Relaxed point defects in LuTi2N2 (Immm)

Each is one defect in a periodic cell, named by the atoms that it adds and removes. Nearby atoms may have rearranged, and its site needn't be the most stable one. Unless it was free, the lattice is the bulk crystal's, which may come from another functional.

Cu in place of one Lu atom (CuLu14N30Ti30), relaxed in r2SCAN:
75
Lattice="0 0 -10.0271 -7.945 -6.1705 5.0136 -7.945 6.1705 -5.0136" pbc="T T T"
Ti -9.542 4.104 -13.105
Ti -6.341 4.104 -13.105
Ti -7.942 6.166 -12.04
N -7.942 4.115 -11.778
Lu -12.819 0.009 -10.026
Lu -3.065 0.009 -10.026
Lu -9.527 4.089 -10.026
Lu -6.356 4.089 -10.026
N -11.14 -0.012 -8.326
N -7.942 -0.014 -8.327
N -4.743 -0.012 -8.326
N -7.942 4.115 -8.274
N -14.265 -0.024 -8.223
N -1.619 -0.023 -8.224
Ti -11.125 -2.07 -8.092
Ti -7.942 -2.072 -8.096
Ti -4.758 -2.07 -8.092
Ti -11.12 2.046 -8.089
Ti -7.942 2.045 -8.084
Ti -4.763 2.047 -8.089
Ti -7.942 6.166 -8.012
Ti -9.534 -0.018 -6.96
Ti -6.349 -0.018 -6.96
Ti -12.675 -0.011 -6.936
Ti -3.208 -0.011 -6.937
Ti -9.542 4.104 -6.946
Ti -6.341 4.104 -6.946
N -12.715 -2.069 -6.722
N -9.529 -2.068 -6.731
N -6.354 -2.068 -6.731
N -3.169 -2.069 -6.722
N -12.7 2.043 -6.713
N -9.529 2.035 -6.731
N -6.354 2.035 -6.731
N -3.183 2.043 -6.713
Cu -7.941 -5.048 -5.012
Lu -11.119 -2.072 -5.012
Lu -7.942 -2.063 -5.012
Lu -4.765 -2.072 -5.012
Lu -11.108 2.047 -5.012
Lu -7.942 1.962 -5.012
Lu -4.775 2.047 -5.012
N -12.715 -2.069 -3.303
N -9.529 -2.068 -3.294
N -6.354 -2.068 -3.294
N -3.169 -2.069 -3.303
N -12.7 2.043 -3.312
N -9.529 2.035 -3.294
N -6.354 2.035 -3.294
N -3.183 2.043 -3.312
Ti -9.544 -4.12 -3.06
Ti -6.339 -4.12 -3.06
Ti -12.675 -0.011 -3.088
Ti -9.534 -0.018 -3.065
Ti -6.349 -0.018 -3.065
Ti -3.208 -0.011 -3.088
Ti -11.125 -2.07 -1.932
Ti -7.942 -2.072 -1.929
Ti -4.758 -2.07 -1.932
Ti -11.12 2.046 -1.936
Ti -7.942 2.045 -1.941
Ti -4.763 2.046 -1.936
N -14.265 -0.023 -1.801
N -1.619 -0.023 -1.801
N -7.942 -4.134 -1.721
N -11.14 -0.012 -1.699
N -7.942 -0.014 -1.698
N -4.743 -0.012 -1.699
Lu -9.532 -4.117 0.001
Lu -6.351 -4.117 0.001
Lu -9.549 -0.007 0.001
Lu -6.335 -0.007 0.001
N -7.942 -4.134 1.723
Ti -9.544 -4.12 3.062
Ti -6.339 -4.12 3.062

Cu in place of one Ti atom (CuLu15N30Ti29), relaxed in r2SCAN:
75
Lattice="0 0 -10.0271 -7.945 -6.1705 5.0136 -7.945 6.1705 -5.0136" pbc="T T T"
Ti -9.501 4.156 -13.085
Ti -6.383 4.156 -13.085
N -7.942 4.084 -11.778
Lu -9.527 4.08 -10.017
Lu -6.357 4.08 -10.017
N -14.17 0.002 -8.367
N -1.714 0.002 -8.367
N -11.107 0.002 -8.322
N -7.942 0.002 -8.316
N -4.776 0.002 -8.322
N -7.942 4.113 -8.313
Ti -11.113 -2.056 -8.086
Ti -4.77 -2.056 -8.086
Ti -7.942 -2.05 -8.082
Ti -11.113 2.06 -8.086
Ti -7.942 2.054 -8.082
Ti -4.77 2.06 -8.086
Ti -12.7 0.002 -6.993
Ti -3.183 0.002 -6.993
Ti -9.535 4.122 -6.962
Ti -6.349 4.122 -6.962
Ti -9.524 0.002 -6.948
Ti -6.359 0.002 -6.948
N -9.532 -2.058 -6.725
N -6.351 -2.058 -6.725
N -12.725 -2.041 -6.739
N -3.158 -2.041 -6.739
N -12.725 2.045 -6.739
N -3.158 2.045 -6.739
N -9.532 2.061 -6.725
N -6.351 2.061 -6.725
Lu -7.942 -6.169 -4.956
Lu -11.119 -2.071 -5.02
Lu -7.942 -2.077 -5.016
Lu -4.764 -2.071 -5.02
Lu -11.119 2.074 -5.02
Lu -7.942 2.081 -5.016
Lu -4.764 2.074 -5.02
N -12.707 -2.057 -3.316
N -9.524 -2.07 -3.31
N -6.36 -2.07 -3.31
N -3.176 -2.057 -3.316
N -12.707 2.061 -3.316
N -9.524 2.074 -3.31
N -6.36 2.074 -3.31
N -3.176 2.061 -3.316
Ti -9.501 -4.152 -3.058
Ti -6.383 -4.152 -3.058
Ti -12.693 0.002 -3.098
Ti -9.538 0.002 -3.105
Ti -6.345 0.002 -3.105
Ti -3.19 0.002 -3.098
Ti -11.109 -2.062 -1.958
Ti -4.775 -2.062 -1.958
Ti -11.109 2.065 -1.958
Ti -4.775 2.065 -1.958
Ti -7.942 -2.04 -1.943
Ti -7.942 2.043 -1.943
N -7.942 -4.08 -1.751
N -14.298 0.002 -1.72
N -11.11 0.002 -1.736
N -7.942 0.002 -1.738
N -4.773 0.002 -1.736
N -1.585 0.002 -1.72
Cu -7.941 -6.169 -1.14
Lu -12.675 0.002 -0.05
Lu -3.208 0.002 -0.05
Lu -9.527 -4.076 0.01
Lu -6.357 -4.076 0.01
Lu -9.521 0.002 -0.008
Lu -6.362 0.002 -0.008
N -7.942 -4.109 1.714
Ti -7.942 -6.169 1.92
Ti -9.534 -4.118 3.065
Ti -6.349 -4.118 3.066

Cu in place of one N atom (CuLu15N29Ti30), relaxed in r2SCAN:
75
Lattice="0 0 -10.0271 -7.945 -6.1705 5.0136 -7.945 6.1705 -5.0136" pbc="T T T"
Ti -9.529 4.118 -13.107
Ti -6.356 3.951 -13.034
N -7.971 4.105 -11.724
Lu -9.513 0 -10.025
Lu -6.356 0 -10.016
Lu -3.199 0 -10.025
Lu -9.558 4.066 -10.027
Lu -6.356 4.117 -10.03
Cu -14.301 0 -8.279
N -11.074 0 -8.32
N -7.938 0 -8.307
N -4.774 0 -8.307
N -1.638 0 -8.32
N -7.949 4.104 -8.324
Ti -11.128 -2.052 -8.093
Ti -7.937 -2.057 -8.093
Ti -4.775 -2.057 -8.093
Ti -11.128 2.052 -8.093
Ti -7.937 2.057 -8.093
Ti -4.775 2.057 -8.093
Ti -9.536 4.114 -6.97
Ti -6.356 4.129 -6.953
Ti -9.533 0 -6.938
Ti -6.356 0 -6.947
Ti -3.179 0 -6.938
Ti -12.469 0 -6.781
Ti -0.243 0 -6.781
N -12.686 -2.065 -6.71
N -9.509 -2.067 -6.735
N -6.356 -2.059 -6.731
N -3.203 -2.067 -6.735
N -12.686 2.065 -6.71
N -9.509 2.067 -6.735
N -6.356 2.059 -6.731
N -3.203 2.067 -6.735
Lu -11.099 -2.104 -5.014
Lu -7.94 -2.04 -5.017
Lu -4.772 -2.04 -5.017
Lu -7.94 2.04 -5.017
Lu -4.772 2.04 -5.017
Lu -11.099 2.104 -5.014
N -12.708 -2.066 -3.31
N -9.531 -2.052 -3.309
N -3.181 -2.052 -3.309
N -6.356 -2.005 -3.297
N -6.356 2.005 -3.297
N -12.708 2.066 -3.31
N -9.531 2.052 -3.309
N -3.181 2.052 -3.309
Ti -9.529 -4.118 -3.08
Ti -15.882 0 -3.133
Ti -12.72 0 -3.133
Ti -9.531 0 -3.095
Ti -6.356 0 -3.053
Ti -3.181 0 -3.095
Ti -6.356 -3.951 -3.007
Ti -11.121 -2.056 -1.956
Ti -11.121 2.056 -1.956
Ti -7.97 -2.04 -1.924
Ti -4.742 -2.04 -1.924
Ti -7.97 2.04 -1.924
Ti -4.742 2.04 -1.924
N -11.087 0 -1.752
N -1.625 0 -1.752
N -7.971 -4.105 -1.696
N -14.301 0 -1.739
N -7.944 0 -1.708
N -4.768 0 -1.708
Lu -12.612 0 -0.113
Lu -0.1 0 -0.113
Lu -9.558 -4.066 0
Lu -6.356 -4.117 -0.003
N -7.949 -4.104 1.704
Ti -9.536 -4.114 3.058
Ti -6.356 -4.129 3.074
